Relaxed structures from a DFT study of La in place of Al at the 180° domain wall on (10-10) in wurtzite AlN

They can include metastable forms and reference structures, such as a clean host or a free molecule. Learned potentials proposed many of the starting structures, and made any amorphous part.

The defect with the wall at one place (Al107LaN108), relaxed in r2SCAN+rVV10:
216
Lattice="9.9454 0 0 0 9.3111 0 -0.0006 1.5534 24.2525" pbc="T T T"
N 2.71 2.241 0.947
N 2.71 8.45 0.948
Al 4.63 2.241 0.955
N 7.682 2.242 0.955
Al 9.6 2.24 0.964
N 2.711 5.346 0.954
Al 4.63 5.346 0.962
N 7.679 5.346 0.967
Al 9.597 5.346 0.984
Al 4.63 8.45 0.955
N 7.682 8.449 0.956
Al 9.601 8.451 0.964
N 0.241 0.691 1.825
Al 2.127 0.69 1.808
N 5.213 0.69 1.819
Al 7.099 0.69 1.811
N 0.242 3.789 1.829
Al 2.128 3.792 1.81
N 5.212 3.792 1.822
Al 7.097 3.792 1.816
N 0.242 6.902 1.829
Al 2.128 6.899 1.81
N 5.211 6.899 1.822
Al 7.097 6.899 1.816
N 2.72 0.691 3.604
Al 4.615 0.691 3.612
N 7.692 0.691 3.607
Al 9.587 0.691 3.615
N 2.72 3.793 3.606
Al 4.614 3.793 3.614
N 7.692 3.792 3.611
Al 9.587 3.791 3.618
N 2.72 6.898 3.607
Al 4.614 6.899 3.614
N 7.692 6.899 3.611
Al 9.587 6.9 3.618
N 0.234 2.241 4.5
Al 2.128 2.241 4.491
N 5.206 2.241 4.498
Al 7.1 2.241 4.493
N 0.233 5.345 4.495
Al 2.128 5.345 4.488
N 5.206 5.345 4.496
Al 7.101 5.345 4.491
N 0.234 8.452 4.497
Al 2.128 8.451 4.489
N 5.206 8.451 4.497
Al 7.101 8.451 4.492
N 2.728 2.242 6.284
Al 4.613 2.242 6.294
N 7.699 2.242 6.285
Al 9.586 2.242 6.294
N 2.728 5.344 6.28
Al 4.613 5.345 6.292
N 7.699 5.345 6.283
Al 9.586 5.345 6.289
N 2.728 8.452 6.28
Al 4.613 8.451 6.292
N 7.699 8.451 6.283
Al 9.586 8.451 6.289
N 0.226 0.69 7.147
Al 2.144 0.69 7.146
Al 7.114 0.691 7.148
N 0.225 3.795 7.146
Al 2.144 3.794 7.145
Al 7.114 3.794 7.147
N 0.229 6.898 7.134
Al 2.148 6.898 7.139
N 5.193 6.898 7.147
Al 7.112 6.898 7.142
N 5.195 0.691 7.153
N 5.195 3.794 7.153
Al 0.319 0.688 9.02
N 2.239 0.69 9.024
Al 5.293 0.69 9.029
N 7.211 0.69 9.023
Al 0.319 3.797 9.019
N 2.239 3.795 9.023
Al 5.293 3.794 9.028
N 7.211 3.795 9.023
Al 0.322 6.898 9.002
N 2.241 6.898 9.015
Al 5.292 6.898 9.022
N 7.208 6.898 9.014
Al 2.822 2.243 9.882
N 4.709 2.243 9.894
Al 7.793 2.243 9.88
N 9.678 2.243 9.872
Al 2.824 5.349 9.879
N 4.708 5.348 9.889
Al 7.793 5.351 9.874
N 9.68 5.357 9.866
Al 2.824 8.447 9.879
N 4.708 8.447 9.889
Al 7.793 8.445 9.874
N 9.68 8.438 9.866
Al 0.341 5.37 11.648
Al 0.341 8.426 11.648
Al 0.33 2.243 11.659
N 2.226 2.243 11.679
Al 5.308 2.243 11.687
N 7.204 2.243 11.681
N 2.234 5.354 11.678
Al 5.306 5.351 11.68
N 7.198 5.354 11.667
N 2.234 8.442 11.679
Al 5.306 8.445 11.68
N 7.198 8.442 11.667
N 9.691 3.829 12.491
N 9.691 9.967 12.491
Al 2.813 3.796 12.567
N 4.708 3.8 12.566
Al 7.796 3.806 12.554
Al 2.821 6.898 12.582
N 4.718 6.898 12.583
Al 7.787 6.898 12.57
N 9.69 6.898 12.576
Al 2.813 10 12.567
N 4.708 9.996 12.566
Al 7.796 9.99 12.554
Al 0.319 3.815 14.265
Al 5.321 3.826 14.345
N 7.19 3.84 14.337
Al 0.319 9.982 14.265
Al 5.321 9.97 14.345
N 7.19 9.957 14.337
N 2.231 3.779 14.377
Al 0.332 6.898 14.374
N 2.226 6.898 14.379
Al 5.307 6.898 14.375
N 7.211 6.898 14.367
N 2.231 10.018 14.377
N 9.546 2.243 14.896
Al 2.957 2.243 15.226
N 4.832 2.243 15.219
Al 7.711 2.243 15.182
Al 2.809 5.341 15.276
N 4.705 5.349 15.274
N 9.705 5.328 15.28
Al 7.797 5.35 15.269
N 4.705 8.447 15.274
Al 7.797 8.446 15.269
Al 2.809 8.456 15.276
N 9.705 8.468 15.28
La 0.356 2.243 17.037
N 7.193 5.379 17.048
N 7.193 8.418 17.048
N 2.684 2.243 17.067
Al 5.291 2.243 17.069
N 7.274 2.243 17.061
N 2.236 5.327 17.08
Al 0.326 5.395 17.102
Al 5.322 5.376 17.06
Al 0.326 8.402 17.102
Al 5.322 8.421 17.06
N 2.236 8.47 17.08
Al 2.958 3.828 17.995
N 4.833 3.835 18.001
Al 7.718 3.853 18.012
Al 2.813 6.898 17.978
N 4.704 6.899 17.977
Al 7.808 6.899 17.974
N 9.7 6.899 17.994
Al 7.718 9.945 18.012
Al 2.958 9.969 17.994
N 4.833 9.962 18.001
N 9.558 4.06 18.151
N 9.558 9.737 18.151
N 2.236 3.798 19.751
Al 5.323 3.803 19.811
N 7.194 3.798 19.822
Al 0.322 3.856 19.84
Al 0.326 6.899 19.797
N 2.228 6.899 19.771
Al 5.307 6.899 19.771
N 7.21 6.899 19.769
Al 0.322 9.941 19.839
N 2.236 9.999 19.751
Al 5.323 9.995 19.811
N 7.194 9.999 19.822
Al 2.816 2.243 20.656
N 4.708 2.243 20.672
Al 7.806 2.243 20.676
N 9.707 2.243 20.668
Al 2.822 5.352 20.669
N 4.714 5.356 20.68
Al 7.805 5.355 20.684
N 9.695 5.381 20.745
Al 2.822 8.445 20.669
N 4.714 8.442 20.68
Al 7.805 8.442 20.684
N 9.695 8.417 20.745
Al 0.339 2.243 22.478
N 2.225 2.243 22.453
Al 5.312 2.243 22.47
N 7.201 2.243 22.468
N 2.231 5.348 22.465
Al 0.344 5.359 22.514
Al 5.311 5.351 22.477
N 7.196 5.353 22.474
Al 0.344 8.439 22.515
Al 5.311 8.446 22.477
N 7.196 8.445 22.474
N 2.231 8.45 22.465
Al 2.813 3.793 23.323
N 4.73 3.794 23.331
Al 7.782 3.797 23.331
N 9.703 3.792 23.343
Al 2.816 6.899 23.331
N 4.729 6.899 23.34
Al 7.785 6.899 23.345
Al 2.813 10.005 23.324
N 4.73 10.003 23.331
Al 7.782 10.001 23.332
N 9.703 10.005 23.343
N 9.706 6.899 23.377

The defect with the wall at one place (Al107LaN108), relaxed in r2SCAN+rVV10:
216
Lattice="9.9454 0 0 0 9.3111 0 -0.0006 1.5534 24.2525" pbc="T T T"
N 2.732 2.241 0.922
Al 4.648 2.241 0.93
N 7.699 2.241 0.924
Al 9.618 2.241 0.91
N 2.73 5.344 0.931
Al 4.647 5.345 0.937
N 7.701 5.344 0.932
Al 9.621 5.342 0.928
N 2.73 8.449 0.931
Al 4.647 8.449 0.937
N 7.701 8.45 0.931
Al 9.621 8.451 0.927
N 0.26 0.701 1.774
Al 2.147 0.694 1.782
N 5.232 0.692 1.798
Al 7.116 0.692 1.787
N 0.26 3.782 1.775
Al 2.147 3.788 1.783
N 5.232 3.791 1.798
Al 7.116 3.79 1.787
N 0.262 6.897 1.78
Al 2.147 6.897 1.788
N 5.232 6.897 1.803
Al 7.119 6.897 1.79
N 2.742 0.697 3.575
Al 4.634 0.694 3.588
N 7.706 0.697 3.587
Al 9.599 0.713 3.556
N 2.742 3.785 3.576
Al 4.634 3.788 3.588
N 7.706 3.785 3.587
Al 9.599 3.769 3.556
N 2.736 6.897 3.589
Al 4.632 6.897 3.596
N 7.714 6.897 3.587
Al 9.611 6.897 3.567
N 0.249 5.31 4.399
N 0.249 8.483 4.399
N 0.25 2.241 4.485
Al 2.153 2.241 4.479
N 5.223 2.241 4.491
Al 7.119 2.241 4.49
Al 2.144 5.333 4.462
N 5.232 5.339 4.474
Al 7.126 5.343 4.475
Al 2.144 8.46 4.462
N 5.232 8.454 4.474
Al 7.126 8.45 4.475
N 2.75 5.3 6.246
Al 9.621 5.325 6.173
N 2.75 8.494 6.246
Al 9.621 8.469 6.173
N 2.729 2.241 6.275
Al 4.633 2.241 6.283
N 7.714 2.241 6.288
Al 9.608 2.241 6.282
Al 4.619 5.314 6.254
N 7.709 5.361 6.285
N 7.709 8.433 6.285
Al 4.619 8.48 6.254
N 0.394 6.897 6.804
Al 2.229 6.897 7.091
N 5.108 6.897 7.127
Al 6.983 6.897 7.134
N 0.235 0.672 7.188
Al 2.143 0.693 7.177
N 5.234 0.692 7.182
Al 7.13 0.684 7.184
N 0.235 3.811 7.188
Al 2.143 3.79 7.177
N 5.234 3.791 7.182
Al 7.13 3.799 7.184
La 9.583 6.897 8.944
N 2.747 0.723 8.957
Al 4.617 0.719 8.969
N 7.704 0.67 8.988
Al 9.614 0.738 9.01
Al 9.614 3.745 9.01
N 2.747 3.761 8.957
Al 4.617 3.764 8.969
N 7.704 3.813 8.988
N 2.666 6.897 8.969
Al 4.65 6.897 8.977
N 7.255 6.897 8.975
N 0.239 2.242 9.902
Al 2.131 2.242 9.882
N 5.235 2.242 9.885
Al 7.127 2.242 9.886
Al 2.222 5.288 9.921
N 5.107 5.305 9.909
Al 6.982 5.312 9.903
Al 2.222 8.507 9.921
N 5.107 8.489 9.909
Al 6.982 8.483 9.903
N 0.381 5.08 10.059
N 0.382 8.714 10.059
N 2.729 2.242 11.677
Al 4.633 2.242 11.68
N 7.712 2.242 11.679
Al 9.613 2.242 11.705
N 2.745 5.342 11.73
Al 4.617 5.338 11.719
N 7.703 5.342 11.66
Al 9.618 5.285 11.748
N 2.745 8.452 11.73
Al 4.617 8.457 11.719
N 7.703 8.453 11.66
Al 9.618 8.51 11.748
Al 2.135 3.785 12.593
N 5.225 3.785 12.588
Al 7.117 3.788 12.577
N 0.232 6.897 12.576
Al 2.134 6.897 12.584
N 5.231 6.897 12.58
Al 7.124 6.897 12.564
Al 2.135 10.009 12.592
N 5.225 10.01 12.588
Al 7.117 10.006 12.577
N 0.244 3.76 12.653
N 0.244 10.035 12.653
N 2.743 3.788 14.383
Al 4.628 3.79 14.385
N 7.709 3.793 14.373
Al 9.595 3.782 14.423
N 2.738 6.897 14.376
Al 4.627 6.897 14.378
N 7.714 6.897 14.361
Al 9.6 6.897 14.386
N 2.743 10.007 14.382
Al 4.628 10.005 14.385
N 7.709 10.002 14.373
Al 9.595 10.013 14.422
N 5.21 2.242 15.248
Al 7.124 2.242 15.239
Al 2.157 5.344 15.24
N 5.209 5.346 15.239
Al 7.127 5.348 15.232
N 5.209 8.449 15.239
Al 7.127 8.447 15.232
Al 2.158 8.451 15.239
N 0.234 2.242 15.285
Al 2.154 2.242 15.253
N 0.236 5.349 15.251
N 0.236 8.447 15.251
Al 0.343 2.242 17.145
N 2.261 2.242 17.128
Al 5.31 2.242 17.122
N 7.229 2.242 17.115
Al 0.339 5.348 17.125
N 2.258 5.345 17.116
Al 5.31 5.346 17.116
N 7.23 5.347 17.108
Al 0.339 8.448 17.124
Al 5.31 8.449 17.116
N 7.23 8.449 17.108
N 2.258 8.45 17.116
Al 2.843 3.796 17.976
N 4.728 3.796 17.983
Al 7.812 3.795 17.971
N 9.698 3.798 17.99
Al 2.841 6.898 17.972
N 4.727 6.898 17.98
Al 7.812 6.898 17.969
N 9.698 6.898 17.985
Al 2.843 9.999 17.976
N 4.728 9.999 17.983
Al 7.812 10 17.971
N 9.698 9.997 17.99
Al 0.353 3.796 19.779
N 2.248 3.795 19.771
Al 5.326 3.795 19.775
N 7.22 3.795 19.767
Al 0.353 6.899 19.775
N 2.248 6.899 19.768
Al 5.325 6.898 19.773
N 7.22 6.899 19.765
Al 0.353 9.998 19.779
N 2.248 10 19.771
Al 5.326 10 19.775
N 7.22 10 19.767
Al 7.812 2.242 20.649
Al 7.811 5.347 20.65
Al 2.839 2.242 20.652
N 4.734 2.242 20.657
N 9.707 2.241 20.656
Al 2.839 5.348 20.652
N 4.734 5.347 20.657
N 9.706 5.348 20.657
Al 2.839 8.449 20.654
N 4.734 8.449 20.659
Al 7.811 8.449 20.652
N 9.706 8.448 20.66
Al 0.354 2.241 22.449
N 2.241 2.242 22.444
N 7.211 2.241 22.441
N 2.241 5.348 22.444
N 7.211 5.348 22.441
N 2.24 8.449 22.446
N 7.212 8.45 22.444
Al 5.327 2.241 22.452
Al 0.354 5.348 22.45
Al 5.327 5.348 22.453
Al 0.354 8.449 22.455
Al 5.327 8.45 22.455
Al 2.828 3.794 23.302
N 4.747 3.794 23.308
Al 7.792 3.794 23.299
N 9.71 3.794 23.295
Al 2.826 6.898 23.309
N 4.745 6.898 23.314
Al 7.796 6.898 23.307
N 9.714 6.897 23.308
Al 2.826 10.002 23.308
N 4.745 10.002 23.313
Al 7.796 10.002 23.306
N 9.714 10.003 23.307

The defect with the wall at one place (Al107LaN108), relaxed in r2SCAN+rVV10:
216
Lattice="9.9454 0 0 0 9.3111 0 -0.0006 1.5534 24.2525" pbc="T T T"
N 2.715 2.241 0.935
Al 4.633 2.241 0.938
N 7.686 2.241 0.934
Al 9.605 2.24 0.936
N 2.715 5.347 0.935
Al 4.633 5.347 0.939
N 7.686 5.348 0.935
Al 9.605 5.348 0.937
N 2.715 8.449 0.938
Al 4.633 8.449 0.942
N 7.686 8.449 0.938
Al 9.605 8.449 0.942
N 0.245 0.691 1.8
Al 2.131 0.691 1.794
N 5.217 0.691 1.804
Al 7.104 0.69 1.794
N 0.247 3.794 1.788
Al 2.132 3.794 1.789
N 5.217 3.794 1.798
Al 7.102 3.794 1.787
N 0.246 6.897 1.801
Al 2.131 6.897 1.795
N 5.217 6.897 1.804
Al 7.104 6.898 1.794
N 2.725 0.692 3.592
Al 4.62 0.691 3.596
N 7.698 0.691 3.59
Al 9.593 0.692 3.591
N 2.727 3.794 3.585
Al 4.62 3.794 3.589
N 7.696 3.794 3.581
Al 9.59 3.794 3.573
N 2.725 6.897 3.593
Al 4.62 6.898 3.596
N 7.698 6.897 3.591
Al 9.593 6.897 3.592
Al 2.135 2.247 4.473
N 5.211 2.246 4.477
Al 7.105 2.246 4.468
N 0.24 2.254 4.459
N 0.24 5.335 4.459
Al 2.135 5.342 4.473
N 5.211 5.343 4.477
Al 7.105 5.343 4.468
N 0.236 8.45 4.471
Al 2.13 8.45 4.473
N 5.216 8.45 4.478
Al 7.111 8.45 4.476
Al 9.59 2.26 6.245
Al 9.59 5.328 6.246
N 7.704 2.249 6.26
N 2.737 2.255 6.269
Al 4.62 2.252 6.272
N 2.737 5.334 6.269
Al 4.619 5.337 6.272
N 7.704 5.34 6.26
N 2.739 8.45 6.264
Al 4.621 8.45 6.27
N 7.705 8.45 6.277
Al 9.595 8.45 6.273
N 0.261 0.722 7.058
Al 2.166 0.695 7.121
N 5.189 0.697 7.125
Al 7.112 0.702 7.124
N 0.22 3.794 7.147
Al 2.142 3.794 7.146
N 5.203 3.794 7.149
Al 7.122 3.794 7.141
N 0.261 6.867 7.058
Al 2.166 6.894 7.121
N 5.189 6.892 7.125
Al 7.112 6.887 7.124
Al 0.286 0.716 8.908
Al 0.286 6.873 8.908
N 2.226 0.674 9.021
Al 5.298 0.724 9
N 7.182 0.74 8.997
Al 0.31 3.795 9.031
N 2.224 3.795 9.031
Al 5.29 3.795 9.027
N 7.218 3.795 9.02
N 7.182 6.849 8.997
N 2.226 6.915 9.021
Al 5.298 6.865 9
N 9.518 8.45 9.485
Al 2.942 8.45 9.838
N 4.809 8.45 9.843
Al 7.702 8.45 9.795
Al 2.801 2.236 9.893
N 4.688 2.248 9.9
Al 7.79 2.248 9.894
N 9.688 2.224 9.909
N 4.688 5.342 9.9
Al 7.79 5.341 9.894
Al 2.801 5.354 9.893
N 9.688 5.365 9.909
La 0.346 8.45 11.638
N 2.228 2.223 11.704
Al 0.323 2.29 11.732
Al 5.315 2.272 11.69
N 7.185 2.275 11.677
Al 0.323 5.3 11.732
Al 5.315 5.318 11.69
N 7.185 5.314 11.677
N 2.228 5.367 11.704
N 2.667 8.45 11.69
Al 5.283 8.45 11.695
N 7.266 8.45 11.682
Al 2.804 3.795 12.601
N 4.697 3.795 12.602
Al 7.799 3.795 12.6
N 9.692 3.795 12.618
Al 7.711 6.843 12.636
Al 2.945 6.867 12.618
N 4.822 6.86 12.624
Al 2.945 10.034 12.618
N 4.822 10.041 12.624
Al 7.711 10.057 12.636
N 9.555 0.948 12.771
N 9.555 6.642 12.771
Al 0.321 3.795 14.42
N 2.222 3.795 14.396
Al 5.302 3.795 14.395
N 7.204 3.795 14.395
N 2.231 6.895 14.378
Al 5.317 6.891 14.433
N 7.188 6.896 14.445
N 2.231 10.006 14.378
Al 5.317 10.01 14.433
N 7.188 10.005 14.444
Al 0.318 6.841 14.46
Al 0.318 10.06 14.46
Al 2.813 2.248 15.299
N 4.708 2.252 15.303
Al 7.796 2.251 15.313
Al 2.813 5.342 15.299
N 4.708 5.339 15.303
Al 7.796 5.34 15.313
Al 2.808 8.45 15.287
N 4.702 8.45 15.296
Al 7.797 8.45 15.305
N 9.701 8.45 15.293
N 9.689 2.275 15.366
N 9.689 5.315 15.366
N 2.233 2.244 17.093
Al 5.303 2.247 17.094
N 7.198 2.248 17.1
Al 0.336 2.255 17.129
Al 0.336 5.335 17.129
N 2.233 5.346 17.094
Al 5.303 5.343 17.094
N 7.198 5.342 17.1
Al 0.332 8.451 17.095
N 2.228 8.451 17.082
Al 5.305 8.451 17.088
N 7.204 8.451 17.095
Al 2.823 3.795 17.988
N 4.716 3.795 17.99
Al 7.791 3.795 17.996
N 9.687 3.795 18.022
Al 2.821 6.901 17.98
N 4.717 6.9 17.981
Al 7.791 6.897 17.985
N 9.689 6.901 17.992
Al 2.821 10.001 17.98
N 4.717 10.002 17.981
Al 7.791 10.004 17.985
N 9.689 10 17.991
Al 0.335 3.795 19.797
N 2.232 3.795 19.778
Al 5.305 3.795 19.779
N 7.201 3.795 19.783
Al 0.333 6.901 19.78
N 2.231 6.9 19.771
Al 5.306 6.899 19.773
N 7.203 6.899 19.775
Al 0.333 10.001 19.78
N 2.231 10.002 19.771
Al 5.306 10.003 19.772
N 7.203 10.003 19.775
Al 2.825 2.241 20.66
N 4.718 2.241 20.665
Al 7.796 2.242 20.663
N 9.691 2.239 20.673
Al 2.825 5.349 20.66
N 4.718 5.349 20.665
Al 7.797 5.348 20.663
N 9.691 5.351 20.673
Al 2.825 8.451 20.658
N 4.718 8.451 20.663
Al 7.796 8.451 20.66
N 9.69 8.451 20.669
N 2.226 8.452 22.449
Al 0.339 2.241 22.464
N 2.226 2.242 22.451
Al 5.311 2.242 22.459
N 7.197 2.242 22.453
Al 0.339 5.349 22.464
N 2.226 5.348 22.451
Al 5.311 5.348 22.459
N 7.197 5.348 22.453
Al 0.339 8.452 22.461
Al 5.311 8.451 22.458
N 7.197 8.452 22.45
Al 2.811 3.795 23.312
N 4.729 3.795 23.316
Al 7.782 3.795 23.312
N 9.701 3.795 23.316
Al 2.811 6.9 23.313
N 4.729 6.9 23.317
Al 7.782 6.901 23.313
N 9.701 6.901 23.317
Al 2.811 10.002 23.315
N 4.729 10.002 23.319
Al 7.783 10.002 23.315
N 9.701 10.002 23.321

The defect with the wall at one place (Al107LaN108), relaxed in r2SCAN+rVV10:
216
Lattice="9.9454 0 0 0 9.3111 0 -0.0006 1.5534 24.2525" pbc="T T T"
N 2.718 2.241 0.932
Al 4.636 2.241 0.938
N 7.69 2.241 0.937
Al 9.608 2.24 0.934
N 2.718 5.347 0.933
Al 4.636 5.347 0.939
N 7.689 5.347 0.937
Al 9.608 5.348 0.935
N 2.718 8.449 0.936
Al 4.636 8.449 0.94
N 7.69 8.449 0.94
Al 9.608 8.449 0.94
N 0.251 0.691 1.796
Al 2.137 0.69 1.792
N 5.223 0.69 1.803
Al 7.109 0.69 1.797
N 0.252 3.794 1.784
Al 2.137 3.794 1.786
N 5.222 3.794 1.799
Al 7.107 3.794 1.791
N 0.251 6.897 1.797
Al 2.137 6.897 1.793
N 5.223 6.897 1.803
Al 7.109 6.897 1.797
N 2.736 0.692 3.587
Al 4.629 0.691 3.595
N 7.707 0.691 3.591
Al 9.602 0.693 3.586
N 2.738 3.794 3.577
Al 4.629 3.794 3.591
N 7.704 3.794 3.584
Al 9.598 3.794 3.567
N 2.736 6.896 3.587
Al 4.629 6.897 3.595
N 7.707 6.897 3.592
Al 9.602 6.895 3.587
Al 2.15 2.248 4.47
N 5.223 2.244 4.479
Al 7.118 2.244 4.478
N 0.251 2.255 4.453
N 0.251 5.333 4.453
Al 2.15 5.34 4.47
N 5.223 5.344 4.479
Al 7.118 5.344 4.478
N 0.254 8.45 4.458
Al 2.15 8.45 4.473
N 5.225 8.45 4.481
Al 7.124 8.45 4.482
Al 9.605 2.268 6.234
Al 9.605 5.32 6.235
Al 9.623 8.45 6.248
Al 4.641 2.245 6.271
N 7.709 2.25 6.27
N 2.747 2.253 6.257
N 2.747 5.335 6.258
Al 4.641 5.343 6.271
N 7.709 5.338 6.27
N 2.744 8.45 6.266
Al 4.643 8.45 6.273
N 7.724 8.45 6.274
N 0.261 0.729 7.076
Al 2.153 0.703 7.135
N 0.26 6.859 7.076
Al 2.153 6.886 7.135
N 5.242 0.691 7.158
Al 7.131 0.691 7.158
N 0.252 3.794 7.169
Al 2.15 3.794 7.16
N 5.224 3.794 7.173
Al 7.118 3.794 7.17
N 5.242 6.897 7.158
Al 7.131 6.897 7.158
N 2.787 0.729 8.914
Al 9.629 0.717 8.852
N 2.787 6.86 8.914
Al 9.629 6.872 8.852
Al 4.659 0.705 8.953
N 7.733 0.692 8.964
N 2.731 3.794 8.965
Al 4.621 3.794 8.966
N 7.722 3.794 8.966
Al 9.608 3.794 8.973
Al 4.659 6.884 8.953
N 7.733 6.897 8.964
N 0.393 8.45 9.452
Al 2.272 8.45 9.725
N 0.236 2.221 9.846
Al 2.162 2.233 9.83
N 5.21 2.249 9.833
Al 7.132 2.247 9.841
N 5.21 5.34 9.833
Al 7.132 5.342 9.841
N 0.236 5.367 9.846
Al 2.162 5.356 9.83
N 5.233 8.45 9.828
Al 7.128 8.45 9.834
N 2.548 8.45 11.598
N 2.242 2.234 11.715
Al 0.317 2.298 11.748
Al 5.286 2.268 11.714
N 7.175 2.279 11.715
Al 0.317 5.291 11.748
Al 5.285 5.321 11.714
N 7.174 5.311 11.715
N 2.243 5.356 11.715
La 0.131 8.45 11.702
Al 5.243 8.45 11.714
N 7.276 8.45 11.749
Al 2.803 3.795 12.596
N 4.682 3.795 12.605
Al 7.8 3.795 12.6
N 9.682 3.795 12.615
Al 2.887 6.891 12.571
N 4.767 6.873 12.62
Al 2.887 10.01 12.571
N 4.768 10.027 12.62
Al 7.683 6.811 12.672
Al 7.682 10.09 12.672
N 9.52 1.006 12.807
N 9.521 6.583 12.807
Al 0.304 3.795 14.422
N 2.203 3.795 14.391
Al 5.291 3.795 14.4
N 7.192 3.795 14.401
N 2.21 6.899 14.363
Al 5.277 6.893 14.435
N 2.21 10.002 14.363
Al 5.277 10.008 14.435
Al 0.304 6.829 14.476
N 7.15 6.892 14.464
N 7.15 10.009 14.464
Al 0.304 10.071 14.476
Al 2.793 2.247 15.289
N 4.687 2.254 15.303
Al 7.777 2.254 15.324
Al 2.793 5.343 15.289
N 4.687 5.336 15.303
Al 7.777 5.336 15.324
Al 2.782 8.45 15.28
N 4.676 8.45 15.3
Al 7.767 8.45 15.311
N 9.675 8.45 15.286
N 9.671 2.281 15.38
N 9.671 5.309 15.38
N 2.219 2.243 17.089
Al 5.286 2.247 17.094
N 7.18 2.25 17.109
Al 0.323 2.258 17.137
Al 0.323 5.332 17.138
N 2.219 5.347 17.09
Al 5.286 5.343 17.094
N 7.18 5.34 17.109
Al 0.312 8.45 17.094
N 2.208 8.45 17.078
Al 5.288 8.45 17.09
N 7.187 8.45 17.102
Al 2.81 3.795 17.984
N 4.702 3.795 17.99
Al 7.778 3.795 18.003
N 9.674 3.795 18.031
Al 2.806 6.901 17.977
N 4.702 6.9 17.982
Al 7.776 6.896 17.989
N 9.675 6.902 17.993
Al 2.806 10 17.977
N 4.702 10.001 17.981
Al 7.776 10.005 17.989
N 9.675 10 17.993
Al 0.326 3.795 19.802
N 2.223 3.795 19.777
Al 5.295 3.795 19.779
N 7.191 3.795 19.789
Al 0.323 6.902 19.781
N 2.221 6.9 19.77
Al 5.296 6.899 19.773
N 7.193 6.899 19.779
Al 0.323 10 19.78
N 2.221 10.001 19.77
Al 5.296 10.002 19.773
N 7.193 10.003 19.779
Al 2.817 2.241 20.659
N 4.71 2.241 20.665
Al 7.789 2.242 20.666
N 9.683 2.238 20.675
Al 2.817 5.349 20.659
N 4.71 5.349 20.665
Al 7.789 5.348 20.666
N 9.683 5.352 20.675
Al 2.817 8.451 20.657
N 4.71 8.451 20.663
Al 7.788 8.451 20.662
N 9.682 8.451 20.67
N 2.222 8.451 22.449
Al 0.336 2.24 22.465
N 2.222 2.242 22.451
Al 5.308 2.242 22.459
N 7.193 2.242 22.456
Al 0.336 5.349 22.464
N 2.222 5.348 22.451
Al 5.308 5.348 22.459
N 7.193 5.348 22.456
Al 0.336 8.451 22.461
Al 5.308 8.451 22.457
N 7.194 8.452 22.453
Al 2.81 3.795 23.311
N 4.728 3.795 23.315
Al 7.78 3.795 23.314
N 9.699 3.795 23.314
Al 2.81 6.9 23.312
N 4.728 6.9 23.316
Al 7.78 6.9 23.315
N 9.698 6.901 23.316
Al 2.81 10.002 23.314
N 4.728 10.002 23.317
Al 7.781 10.002 23.317
N 9.699 10.001 23.32
